Relaxed structures from a DFT study of the Σ77 (645)[11-2] symmetric tilt grain boundary in bcc W

They can include metastable forms and reference structures, such as a clean host or a free molecule. Learned potentials proposed many of the starting structures, and made any amorphous part.

One form of the boundary (W140), relaxed in r2SCAN:
140
Lattice="7.7624 0 0 1.2937 11.3525 0 0 0 25.8315" pbc="T T T"
W 6.606 2.052 0.073
W 1.441 6.629 0.279
W 4.031 11.192 0.452
W 5.321 4.406 0.627
W 7.906 8.989 0.835
W 1.444 2.191 0.96
W 4.03 6.792 1.187
W 6.606 11.348 1.365
W 7.897 4.563 1.519
W 2.728 9.143 1.733
W 4.031 2.336 1.888
W 6.617 6.931 2.091
W 0.149 0.134 2.235
W 2.74 4.701 2.344
W 5.313 9.295 2.664
W 6.598 2.503 2.803
W 1.432 7.083 3.008
W 2.744 0.272 3.188
W 5.336 4.859 3.332
W 7.891 9.444 3.511
W 1.434 2.646 3.591
W 4.025 7.276 3.894
W 5.286 0.444 4.135
W 7.861 5.032 4.274
W 2.747 9.57 4.498
W 4.061 2.751 4.628
W 0.149 0.592 4.834
W 6.596 7.365 4.78
W 2.765 5.127 4.852
W 5.219 9.757 5.531
W 6.529 3.046 5.626
W 1.392 7.635 5.824
W 2.697 0.746 5.933
W 5.232 5.377 6.023
W 1.421 3.115 6.092
W 7.865 9.921 6.071
W 2.471 5.646 7.205
W 7.656 1.107 7.293
W 6.382 7.898 7.322
W 3.82 3.34 7.356
W 2.533 10.172 7.401
W 7.59 5.553 7.65
W 5 0.983 7.721
W 3.779 7.838 8.005
W 1.113 3.275 8.559
W 7.608 10.064 8.611
W 5.06 5.482 8.726
W 2.488 0.908 8.796
W 1.172 7.708 8.944
W 6.256 3.095 9.178
W 5.003 9.908 9.311
W 2.457 5.319 9.685
W 7.625 0.733 9.824
W 6.344 7.531 9.932
W 3.754 2.929 10.109
W 2.463 9.731 10.233
W 7.601 5.183 10.492
W 5.014 0.6 10.644
W 3.744 7.408 10.805
W 1.153 2.805 11.093
W 7.623 9.593 11.205
W 5.031 5.02 11.39
W 2.447 0.444 11.544
W 1.155 7.244 11.715
W 6.314 2.662 11.924
W 5.024 9.456 12.069
W 2.452 4.878 12.316
W 7.623 0.301 12.467
W 6.317 7.094 12.614
W 3.736 2.508 12.843
W 2.45 9.301 12.989
W 7.615 4.724 13.195
W 5.025 0.161 13.368
W 3.735 6.947 13.543
W 1.15 2.363 13.751
W 7.612 9.161 13.876
W 5.026 4.561 14.103
W 2.45 0.005 14.281
W 1.159 6.79 14.434
W 6.328 2.209 14.649
W 5.025 9.016 14.804
W 2.44 4.421 15.007
W 8.907 11.219 15.15
W 6.317 6.652 15.26
W 3.743 2.057 15.579
W 2.458 8.85 15.718
W 7.624 4.27 15.924
W 6.312 11.08 16.104
W 3.72 6.493 16.247
W 1.165 1.909 16.426
W 7.622 8.706 16.507
W 5.031 4.076 16.81
W 3.77 10.908 17.051
W 1.195 6.321 17.19
W 6.309 1.782 17.414
W 4.995 8.602 17.544
W 2.46 3.987 17.696
W 6.291 6.226 17.768
W 8.907 10.76 17.75
W 3.837 1.596 18.447
W 2.527 8.306 18.542
W 7.665 3.718 18.74
W 6.359 10.607 18.849
W 3.824 5.975 18.939
W 1.191 1.432 18.987
W 7.636 8.238 19.008
W 6.585 5.707 20.121
W 2.675 3.455 20.237
W 1.4 10.246 20.209
W 6.523 1.181 20.317
W 5.236 8.012 20.272
W 1.466 5.8 20.565
W 4.056 10.369 20.636
W 5.277 3.514 20.921
W 1.448 1.288 21.527
W 7.943 8.077 21.475
W 3.996 5.871 21.642
W 6.569 10.444 21.712
W 7.884 3.644 21.86
W 2.8 8.258 22.094
W 4.053 1.445 22.227
W 6.599 6.033 22.6
W 1.431 10.619 22.739
W 2.712 3.822 22.848
W 5.302 8.423 23.025
W 6.594 1.622 23.149
W 1.455 6.17 23.407
W 4.043 10.752 23.559
W 5.312 3.944 23.721
W 7.903 8.548 24.009
W 1.433 1.759 24.121
W 4.025 6.333 24.306
W 6.609 10.909 24.46
W 7.901 4.109 24.631
W 2.742 8.691 24.84
W 4.033 1.896 24.984
W 6.604 6.475 25.231
W 1.433 11.052 25.383
W 2.739 4.259 25.53
W 5.32 8.845 25.759

One form of the boundary (W138), relaxed in r2SCAN:
138
Lattice="7.7624 0 0 1.2937 11.3525 0 0 0 25.4956" pbc="T T T"
W 6.395 2.313 0.07
W 1.23 6.877 0.288
W 2.524 0.085 0.443
W 5.115 4.67 0.624
W 7.697 9.222 0.822
W 1.235 2.452 0.942
W 3.816 7.028 1.207
W 5.094 0.244 1.358
W 7.701 4.825 1.549
W 2.529 9.363 1.751
W 3.821 2.609 1.879
W 6.404 7.169 2.078
W 7.698 0.384 2.186
W 2.536 4.992 2.444
W 5.085 9.522 2.653
W 6.382 2.771 2.778
W 1.255 7.305 3.056
W 2.544 0.502 3.161
W 5.119 5.118 3.323
W 1.252 2.882 3.507
W 7.696 9.68 3.462
W 5.044 0.701 4.081
W 3.74 7.425 4.054
W 7.751 5.313 4.371
W 2.568 9.824 4.478
W 3.853 3.1 4.569
W 7.693 0.866 4.718
W 6.41 7.663 4.672
W 5.06 9.98 5.536
W 6.378 3.18 5.588
W 2.562 1.014 5.898
W 1.258 3.349 5.907
W 5.197 5.572 5.907
W 1.281 7.846 5.967
W 7.702 10.165 5.963
W 2.618 5.556 6.585
W 7.816 0.955 7.196
W 6.54 7.736 7.218
W 3.912 3.183 7.277
W 2.645 9.944 7.356
W 7.805 5.393 7.541
W 5.177 0.841 7.652
W 3.904 7.626 7.808
W 1.362 3.009 8.334
W 5.233 5.22 8.505
W 7.846 9.778 8.451
W 2.688 0.616 8.665
W 1.379 7.417 8.822
W 6.48 2.872 9.031
W 5.216 9.648 9.158
W 2.654 5.111 9.387
W 0.069 0.497 9.681
W 6.525 7.281 9.788
W 3.951 2.713 9.954
W 2.672 9.476 10.098
W 7.815 4.931 10.305
W 5.226 0.355 10.48
W 3.946 7.142 10.632
W 1.37 2.571 10.906
W 7.831 9.335 11.04
W 5.23 4.78 11.218
W 2.66 0.203 11.391
W 1.36 6.978 11.562
W 6.525 2.423 11.769
W 5.235 9.197 11.915
W 2.654 4.638 12.122
W 0.071 0.059 12.303
W 6.526 6.823 12.484
W 3.952 2.273 12.675
W 2.661 9.04 12.818
W 7.826 4.475 13.036
W 6.532 11.267 13.191
W 3.941 6.683 13.372
W 1.359 2.13 13.57
W 7.821 8.901 13.69
W 5.241 4.324 13.954
W 3.962 11.108 14.105
W 1.355 6.528 14.297
W 6.527 1.99 14.499
W 5.235 8.743 14.627
W 2.652 4.183 14.826
W 1.358 10.968 14.934
W 6.52 6.36 15.192
W 3.971 1.831 15.401
W 2.674 8.582 15.526
W 7.802 4.047 15.804
W 6.512 10.85 15.909
W 3.937 6.235 16.071
W 1.36 1.673 16.209
W 7.804 8.47 16.255
W 5.316 3.928 16.802
W 4.012 10.651 16.829
W 1.305 6.039 17.118
W 6.488 1.529 17.225
W 5.203 8.252 17.317
W 2.646 3.689 17.42
W 1.363 10.487 17.466
W 3.996 1.372 18.284
W 2.678 8.173 18.335
W 6.494 10.339 18.646
W 1.354 1.188 18.711
W 7.775 3.506 18.714
W 3.859 5.78 18.655
W 7.799 8.004 18.655
W 6.438 5.796 19.333
W 1.24 10.398 19.944
W 2.516 3.617 19.966
W 5.144 8.169 20.025
W 6.411 1.408 20.103
W 1.251 5.96 20.289
W 3.879 10.511 20.4
W 5.152 3.726 20.556
W 7.694 8.343 21.082
W 1.21 1.574 21.199
W 3.823 6.132 21.253
W 6.368 10.736 21.413
W 7.677 3.935 21.57
W 2.577 8.481 21.779
W 3.84 1.704 21.906
W 6.402 6.242 22.135
W 8.987 10.856 22.429
W 2.531 4.072 22.536
W 5.105 8.64 22.701
W 6.384 1.877 22.846
W 1.241 6.421 23.052
W 3.831 10.997 23.228
W 5.11 4.211 23.38
W 7.686 8.782 23.654
W 1.225 2.017 23.787
W 3.826 6.572 23.966
W 6.396 11.15 24.139
W 7.696 4.374 24.31
W 2.532 8.93 24.516
W 3.821 2.155 24.663
W 6.402 6.715 24.87
W 8.985 11.293 25.051
W 2.53 4.53 25.231
W 5.104 9.08 25.423

One form of the boundary (W140), relaxed in r2SCAN:
140
Lattice="7.7624 0 0 1.2937 11.3525 0 0 0 25.9519" pbc="T T T"
W 2.067 10.071 0.108
W 3.36 3.287 0.259
W 5.957 7.86 0.426
W 7.249 1.082 0.585
W 2.07 5.653 0.808
W 4.653 10.225 0.989
W 5.952 3.438 1.148
W 8.538 8.007 1.372
W 2.071 1.226 1.517
W 4.664 5.79 1.678
W 7.244 10.37 1.897
W 0.783 3.603 2.073
W 3.354 8.155 2.267
W 4.638 1.379 2.424
W 7.257 5.946 2.615
W 2.072 10.501 2.801
W 3.363 3.734 2.956
W 5.949 8.303 3.085
W 7.244 1.516 3.217
W 2.054 6.118 3.578
W 4.64 10.677 3.733
W 5.959 3.874 3.883
W 8.555 8.432 4.112
W 2.087 1.663 4.214
W 4.681 6.225 4.29
W 7.212 10.844 4.586
W 0.747 4.113 4.811
W 3.292 8.627 5.065
W 4.593 1.8 5.226
W 7.235 6.383 5.409
W 2.069 10.932 5.492
W 3.35 4.191 5.551
W 5.93 8.746 5.592
W 7.22 1.878 5.666
W 1.907 2.218 6.836
W 4.429 6.716 6.753
W 8.325 9.048 6.832
W 5.827 4.439 6.855
W 4.539 11.282 6.868
W 1.759 6.66 7.217
W 6.992 2.202 8.002
W 5.679 8.947 8.025
W 3.104 4.388 8.123
W 1.812 11.174 8.171
W 7.022 6.565 8.287
W 4.378 1.992 8.475
W 3.049 8.806 8.615
W 0.527 4.278 8.919
W 6.979 11.036 9.064
W 4.4 6.431 9.306
W 1.84 1.86 9.485
W 8.293 8.642 9.57
W 5.679 4.101 9.812
W 4.381 10.867 9.939
W 1.801 6.319 10.141
W 6.991 1.709 10.454
W 5.693 8.502 10.558
W 3.112 3.932 10.73
W 1.825 10.702 10.863
W 6.987 6.15 11.053
W 4.393 1.573 11.248
W 3.097 8.357 11.396
W 0.519 3.803 11.617
W 6.984 10.569 11.767
W 4.399 6.006 11.972
W 1.815 1.425 12.162
W 8.277 8.212 12.309
W 5.694 3.646 12.524
W 4.399 10.425 12.679
W 1.804 5.861 12.872
W 6.989 1.282 13.083
W 5.696 8.065 13.235
W 3.099 3.493 13.402
W 1.807 10.27 13.561
W 6.987 5.7 13.784
W 4.403 1.128 13.965
W 3.104 7.915 14.124
W 0.518 3.346 14.348
W 6.985 10.127 14.493
W 4.392 5.562 14.654
W 1.812 0.982 14.873
W 8.273 7.75 15.049
W 5.702 3.198 15.242
W 4.419 9.973 15.4
W 1.799 5.406 15.591
W 6.985 0.851 15.777
W 5.693 7.619 15.932
W 3.107 3.05 16.061
W 1.813 9.836 16.193
W 7.003 5.234 16.554
W 4.416 0.676 16.709
W 3.097 7.478 16.859
W 0.501 2.921 17.088
W 6.969 9.689 17.19
W 4.376 5.127 17.266
W 1.845 0.509 17.562
W 8.309 7.24 17.787
W 5.765 2.726 18.041
W 4.463 9.552 18.202
W 1.821 4.97 18.385
W 6.987 0.42 18.468
W 5.706 7.162 18.527
W 3.127 2.606 18.568
W 1.837 9.474 18.642
W 4.627 4.636 19.729
W 4.517 0.07 19.844
W 0.731 2.304 19.808
W 3.229 6.914 19.831
W 7.149 9.134 19.812
W 7.297 4.693 20.193
W 3.378 2.406 21.001
W 2.064 9.15 20.978
W 7.244 0.178 21.147
W 5.952 6.965 21.099
W 2.034 4.787 21.263
W 4.678 9.36 21.451
W 6.007 2.547 21.591
W 8.53 7.075 21.895
W 2.077 0.316 22.04
W 4.656 4.921 22.282
W 0.764 2.711 22.546
W 7.216 9.493 22.461
W 3.377 7.252 22.788
W 4.675 0.486 22.915
W 7.256 5.034 23.117
W 2.065 9.644 23.43
W 3.363 2.851 23.534
W 5.945 7.421 23.705
W 7.231 0.65 23.839
W 2.069 5.203 24.029
W 4.663 9.779 24.224
W 5.959 2.996 24.372
W 8.537 7.55 24.593
W 2.072 0.784 24.743
W 4.657 5.346 24.948
W 7.241 9.927 25.138
W 0.779 3.14 25.285
W 3.362 7.707 25.5
W 4.657 0.927 25.655
W 7.252 5.492 25.848

The cleaved cell (W140), relaxed in r2SCAN:
140
Lattice="7.7624 0 0 1.2937 11.3525 0 0 0 38.8315" pbc="T T F"
W 2.467 5.686 7.023
W 7.634 1.133 7.182
W 6.319 7.922 7.33
W 3.744 3.353 7.472
W 2.45 10.149 7.632
W 7.647 5.591 7.767
W 5.061 1.005 7.938
W 3.757 7.79 8.08
W 1.164 3.218 8.23
W 7.627 10.009 8.393
W 5.044 5.449 8.521
W 2.454 0.885 8.692
W 1.155 7.677 8.814
W 6.333 3.122 8.997
W 5.029 9.915 9.144
W 2.454 5.316 9.469
W 7.63 0.752 9.637
W 6.332 7.537 9.798
W 3.747 2.967 9.982
W 2.453 9.753 10.148
W 7.626 5.178 10.327
W 5.04 0.608 10.511
W 3.746 7.393 10.689
W 1.157 2.811 10.885
W 7.623 9.596 11.044
W 5.04 5.023 11.244
W 2.454 0.46 11.425
W 1.159 7.241 11.603
W 6.333 2.669 11.786
W 5.033 9.461 11.954
W 2.457 4.876 12.176
W 7.631 0.311 12.346
W 6.33 7.087 12.495
W 3.746 2.512 12.717
W 2.453 9.303 12.879
W 7.629 4.724 13.067
W 5.036 0.164 13.248
W 3.742 6.943 13.42
W 1.155 2.367 13.603
W 7.619 9.164 13.749
W 5.037 4.562 13.968
W 2.46 0.012 14.159
W 1.166 6.792 14.31
W 6.337 2.218 14.518
W 5.033 9.021 14.676
W 2.448 4.425 14.865
W 8.915 11.23 15.015
W 6.324 6.661 15.126
W 3.749 2.075 15.441
W 2.465 8.861 15.584
W 7.631 4.28 15.779
W 6.32 11.091 15.965
W 3.727 6.499 16.109
W 1.17 1.924 16.287
W 7.627 8.718 16.37
W 5.034 4.095 16.662
W 3.776 10.926 16.902
W 1.198 6.332 17.046
W 6.313 1.796 17.274
W 4.999 8.615 17.407
W 2.461 3.999 17.557
W 6.298 6.233 17.632
W 8.914 10.772 17.615
W 3.84 1.611 18.312
W 2.528 8.321 18.402
W 7.66 3.731 18.612
W 6.358 10.619 18.718
W 1.192 1.44 18.847
W 3.824 5.985 18.805
W 7.638 8.246 18.871
W 6.575 5.721 19.989
W 2.664 3.467 20.1
W 5.228 8.023 20.131
W 1.388 10.258 20.072
W 6.514 1.194 20.174
W 1.459 5.813 20.427
W 4.048 10.381 20.505
W 5.269 3.52 20.786
W 7.929 8.093 21.337
W 1.436 1.308 21.388
W 3.984 5.887 21.506
W 6.557 10.462 21.579
W 7.872 3.661 21.728
W 2.789 8.274 21.963
W 4.043 1.465 22.096
W 6.591 6.049 22.467
W 1.423 10.636 22.605
W 2.704 3.834 22.718
W 5.292 8.434 22.892
W 6.586 1.635 23.017
W 1.447 6.183 23.273
W 4.033 10.772 23.42
W 5.302 3.961 23.589
W 7.898 8.558 23.869
W 1.426 1.775 23.985
W 4.017 6.341 24.167
W 6.6 10.921 24.311
W 7.893 4.12 24.491
W 2.735 8.696 24.691
W 4.023 1.906 24.845
W 6.598 6.476 25.087
W 1.427 11.056 25.242
W 2.728 4.268 25.406
W 5.313 8.846 25.603
W 6.601 2.06 25.75
W 1.434 6.629 25.961
W 4.021 11.204 26.118
W 5.305 4.411 26.307
W 7.898 8.998 26.503
W 1.431 2.211 26.657
W 4.015 6.787 26.88
W 5.312 0.004 27.047
W 7.898 4.565 27.218
W 2.727 9.145 27.416
W 4.019 2.358 27.579
W 6.599 6.922 27.791
W 0.134 0.145 27.954
W 2.722 4.72 28.136
W 5.309 9.29 28.328
W 6.602 2.511 28.498
W 1.431 7.083 28.686
W 2.727 0.3 28.852
W 5.309 4.866 29.025
W 7.901 9.436 29.204
W 1.432 2.648 29.362
W 4.006 7.248 29.689
W 5.309 0.457 29.836
W 7.893 5.009 30.015
W 2.725 9.569 30.145
W 4.018 2.783 30.308
W 6.604 7.339 30.441
W 0.14 0.55 30.605
W 2.732 5.121 30.749
W 5.331 9.692 30.901
W 6.624 2.925 31.06
W 1.428 7.481 31.202
W 2.72 0.688 31.362
W 5.289 5.247 31.497
W 7.898 9.816 31.658
W 1.44 3.018 31.809

The cleaved cell (W140, net moment 0.2 μB), relaxed in r2SCAN:
140
Lattice="7.7624 0 0 1.2937 11.3525 0 0 0 38.8315" pbc="T T F"
W 1.212 8.027 6.773
W 2.441 5.689 7.235
W 7.653 1.113 7.426
W 6.357 7.894 7.533
W 3.739 3.34 7.723
W 2.438 10.134 7.852
W 7.642 5.576 8.025
W 5.06 1.009 8.193
W 3.767 7.788 8.3
W 1.159 3.218 8.478
W 7.63 10.011 8.613
W 5.044 5.442 8.772
W 2.455 0.889 8.942
W 1.166 7.65 9.201
W 6.332 3.119 9.256
W 5.04 9.911 9.399
W 2.456 5.309 9.732
W 7.638 0.745 9.893
W 6.332 7.53 10.053
W 3.744 2.955 10.24
W 2.461 9.746 10.419
W 7.623 5.162 10.609
W 5.042 0.6 10.762
W 3.752 7.382 10.956
W 1.157 2.801 11.145
W 7.626 9.588 11.313
W 5.041 5.015 11.504
W 2.456 0.452 11.689
W 1.161 7.228 11.907
W 6.327 2.66 12.051
W 5.038 9.454 12.212
W 2.459 4.862 12.441
W 7.63 0.303 12.602
W 6.327 7.078 12.763
W 3.746 2.499 12.974
W 2.456 9.296 13.147
W 7.624 4.707 13.329
W 5.038 0.154 13.512
W 3.748 6.932 13.683
W 1.155 2.358 13.865
W 7.616 9.162 14.013
W 5.035 4.555 14.236
W 2.46 0.003 14.421
W 1.165 6.782 14.574
W 6.336 2.208 14.779
W 5.032 9.012 14.942
W 2.447 4.416 15.13
W 8.916 11.221 15.277
W 6.325 6.65 15.39
W 3.75 2.064 15.704
W 2.465 8.85 15.85
W 7.632 4.271 16.048
W 6.319 11.082 16.23
W 3.722 6.491 16.38
W 1.17 1.914 16.549
W 7.63 8.708 16.634
W 5.034 4.083 16.926
W 3.777 10.917 17.167
W 1.2 6.32 17.321
W 6.314 1.786 17.538
W 5 8.605 17.671
W 2.463 3.986 17.823
W 6.295 6.224 17.897
W 8.914 10.762 17.879
W 3.842 1.603 18.581
W 2.528 8.314 18.676
W 7.661 3.72 18.879
W 6.36 10.611 18.984
W 1.194 1.43 19.109
W 3.825 5.973 19.073
W 7.638 8.233 19.134
W 6.578 5.718 20.253
W 1.387 10.257 20.337
W 6.514 1.196 20.439
W 2.662 3.47 20.367
W 5.229 8.022 20.397
W 1.459 5.815 20.699
W 4.05 10.38 20.771
W 5.269 3.523 21.053
W 7.928 8.1 21.602
W 1.435 1.314 21.651
W 3.988 5.887 21.775
W 6.555 10.467 21.847
W 7.872 3.665 22.001
W 2.791 8.278 22.225
W 4.041 1.469 22.361
W 6.59 6.054 22.733
W 1.424 10.64 22.869
W 2.703 3.838 22.985
W 5.292 8.437 23.158
W 6.585 1.64 23.282
W 1.447 6.188 23.538
W 4.03 10.775 23.684
W 5.301 3.965 23.857
W 7.901 8.556 24.136
W 1.426 1.78 24.251
W 4.012 6.348 24.435
W 6.601 10.925 24.575
W 7.894 4.132 24.76
W 2.734 8.698 24.965
W 4.023 1.911 25.107
W 6.6 6.481 25.36
W 1.427 11.061 25.502
W 2.728 4.276 25.674
W 5.311 8.852 25.862
W 6.6 2.065 26.015
W 1.44 6.635 26.257
W 4.019 11.206 26.382
W 5.302 4.416 26.57
W 7.899 9.001 26.758
W 1.434 2.214 26.917
W 4.021 6.796 27.158
W 5.308 0.011 27.309
W 7.901 4.57 27.495
W 2.72 9.144 27.685
W 4.018 2.363 27.844
W 6.613 6.931 28.054
W 0.131 0.158 28.217
W 2.721 4.726 28.418
W 5.303 9.302 28.589
W 6.599 2.511 28.756
W 1.451 7.077 29.05
W 2.721 0.295 29.116
W 5.322 4.872 29.29
W 7.909 9.424 29.415
W 1.425 2.642 29.625
W 4.02 7.247 29.892
W 5.32 0.433 30.114
W 7.897 5.02 30.228
W 2.716 9.583 30.4
W 4.02 2.782 30.552
W 6.601 7.368 30.687
W 0.124 0.533 30.883
W 2.744 5.104 30.985
W 5.347 9.71 31.162
W 6.621 2.929 31.314
W 2.725 0.695 31.619
W 5.304 5.261 31.747
W 7.981 9.693 31.818
W 1.419 3.024 32.058
